Relaxed structures: Pnma CaSnO3(100) on P-4m2 Ga2AsP(112) [zincblende (110)]

1 cell of CaSnO3(100) on 1 of Ga2AsP(112), with [001] along [1-10]; the film is strained by +0.4% and −0.5% in the plane and +0.1% along its normal. The learned potential PET-MAD placed the film on the substrate, for up to three pairs of terminations. DFT then relaxed up to 6 Å on each side of the interface, with the rest of the substrate held and the rest of the film rigid, and the same atoms of each slab alone.

The interface (12 As, 14 Ca, 24 Ga, 42 O, 12 P and 14 Sn atoms), relaxed in r2SCAN+rVV10:
118
Lattice="5.5327 0 0 0 7.8446 0 0 0 56" pbc="T T F"
As 2.957 5.832 6.72
P 2.917 1.844 6.842
Ga 1.821 3.817 7.396
Ga 1.735 7.78 7.432
Ga 4.163 1.84 8.861
Ga 4.126 5.849 8.898
As 5.525 3.853 8.951
P 5.53 7.756 8.99
As 2.796 1.891 10.905
P 2.787 5.8 10.898
Ga 1.411 7.736 10.911
Ga 1.387 3.877 10.957
Ga 4.15 5.769 12.842
Ga 4.15 1.915 12.911
P 0 3.842 12.876
As 0 7.764 12.876
P 2.766 1.891 14.837
Ga 1.383 3.817 14.803
As 2.766 5.813 14.837
Ga 1.383 7.809 14.872
Ga 4.15 1.866 16.764
As 0 3.862 16.799
Ga 4.15 5.858 16.833
P 0 7.784 16.799
Ga 1.383 7.76 18.725
As 2.766 1.911 18.76
Ga 1.383 3.907 18.794
P 2.766 5.833 18.76
P 0 3.882 20.721
Ga 4.15 5.809 20.686
As 0 7.804 20.721
Ga 4.15 1.956 20.755
Ga 1.383 3.858 22.647
Ga 1.383 0.004 22.716
P 2.766 1.931 22.682
As 2.766 5.853 22.682
Ga 4.146 1.883 24.608
As 5.519 3.888 24.622
Ga 4.159 5.9 24.671
P 0.013 7.818 24.664
As 2.747 1.927 26.595
Ga 1.378 3.937 26.6
P 2.751 5.861 26.581
Ga 1.348 7.774 26.644
Ga 4.195 5.739 28.424
Ga 4.275 2.066 28.452
P 0.179 3.934 28.586
As 0.033 7.793 28.719
O 3.287 2.127 30.142
O 3.26 5.708 30.139
Ca 2.172 7.841 30.825
Ca 1.99 3.923 31.178
Sn 4.765 1.977 31.5
O 5.252 3.924 31.532
Sn 4.767 5.874 31.475
O 4.286 0.002 31.739
O 1.098 1.61 32.2
O 1.091 6.239 32.208
O 3.736 2.261 33.185
O 3.734 5.584 33.167
O 1.414 3.92 33.867
Ca 4.64 7.837 34.038
Sn 1.941 1.98 34.098
Sn 1.943 5.861 34.094
O 2.402 7.843 34.366
Ca 4.672 3.928 34.451
O 0.279 1.563 35.261
O 0.279 6.272 35.261
O 3.028 2.384 35.825
O 3.029 5.458 35.826
Ca 1.858 7.843 36.666
O 5.277 3.921 36.75
Sn 4.7 1.96 36.969
Sn 4.7 5.882 36.971
O 4.123 7.843 37.19
Ca 2.009 3.921 37.275
O 0.839 1.537 38.114
O 0.839 6.306 38.115
O 3.606 2.382 38.67
O 3.606 5.459 38.67
Ca 4.775 7.843 39.509
O 1.357 3.921 39.594
Sn 1.934 1.96 39.813
Sn 1.933 5.882 39.815
O 2.511 7.843 40.035
Ca 4.624 3.921 40.119
O 0.262 1.535 40.959
O 0.262 6.306 40.958
O 3.028 2.384 41.513
O 3.029 5.458 41.514
O 5.277 3.921 42.438
Ca 1.858 7.843 42.353
Sn 4.7 1.96 42.657
Sn 4.7 5.882 42.658
O 4.123 7.843 42.878
Ca 2.009 3.921 42.962
O 0.839 1.537 43.802
O 0.839 6.306 43.802
O 3.577 2.385 44.351
O 3.577 5.458 44.352
Ca 4.74 7.844 45.129
O 1.373 3.921 45.356
Sn 1.927 1.939 45.525
Sn 1.927 5.902 45.526
Ca 4.605 3.921 45.791
O 2.502 7.843 45.776
O 0.151 1.579 46.485
O 0.15 6.261 46.483
O 2.964 2.342 47.296
O 2.964 5.5 47.296
Sn 4.737 1.867 48.239
O 4.965 3.92 48.19
Sn 4.737 5.974 48.239
Ca 1.82 0 48.272
Ca 1.698 3.922 48.645
O 4.024 7.843 48.642
O 0.856 1.819 49.284
O 0.856 6.024 49.283

The strained slab of Pnma CaSnO3(100) alone (14 Ca, 42 O and 14 Sn atoms), relaxed in r2SCAN+rVV10:
70
Lattice="5.5327 0 0 0 7.8446 0 0 0 32" pbc="T T F"
O 2.975 2.099 6.536
O 2.975 5.743 6.535
O 5.318 3.921 7.19
Ca 2.124 7.843 7.153
Ca 2.003 3.921 7.534
Sn 4.622 2.049 7.579
Sn 4.622 5.793 7.579
O 4.402 7.843 7.617
O 0.861 1.575 8.521
O 0.861 6.266 8.521
O 3.684 2.335 9.334
O 3.683 5.506 9.333
O 1.331 3.921 10.034
Ca 4.768 7.843 10.018
Sn 1.906 1.98 10.288
Sn 1.906 5.861 10.288
O 2.458 7.843 10.458
Ca 4.622 3.921 10.689
O 0.258 1.535 11.463
O 0.258 6.306 11.463
O 2.995 2.384 12.012
O 2.995 5.458 12.013
O 5.244 3.921 12.936
Ca 1.825 7.843 12.852
Sn 4.666 1.959 13.156
Sn 4.667 5.882 13.157
O 4.09 7.843 13.377
Ca 1.976 3.921 13.461
O 0.806 1.536 14.3
O 0.805 6.305 14.301
O 3.573 2.382 14.856
O 3.572 5.459 14.856
Ca 4.742 7.843 15.696
O 1.323 3.92 15.78
Sn 1.901 1.959 15.999
Sn 1.9 5.881 16.001
O 2.478 7.843 16.221
Ca 4.591 3.921 16.305
O 0.229 1.535 17.145
O 0.229 6.306 17.144
O 2.995 2.384 17.699
O 2.995 5.458 17.7
Ca 1.825 7.843 18.54
O 5.244 3.921 18.624
Sn 4.666 1.959 18.843
Sn 4.667 5.882 18.845
Ca 1.976 3.921 19.149
O 4.09 7.843 19.064
O 0.806 1.536 19.988
O 0.805 6.305 19.988
O 3.544 2.385 20.537
O 3.544 5.458 20.538
Ca 4.707 7.843 21.315
O 1.339 3.92 21.543
Sn 1.894 1.939 21.711
Sn 1.893 5.901 21.712
Ca 4.572 3.92 21.977
O 2.469 7.843 21.962
O 0.118 1.579 22.671
O 0.117 6.261 22.669
O 2.931 2.342 23.482
O 2.931 5.499 23.482
Sn 4.704 1.867 24.425
O 4.931 3.92 24.376
Sn 4.704 5.973 24.425
Ca 1.787 0 24.458
Ca 1.665 3.922 24.832
O 3.99 7.843 24.828
O 0.823 1.819 25.47
O 0.823 6.023 25.469
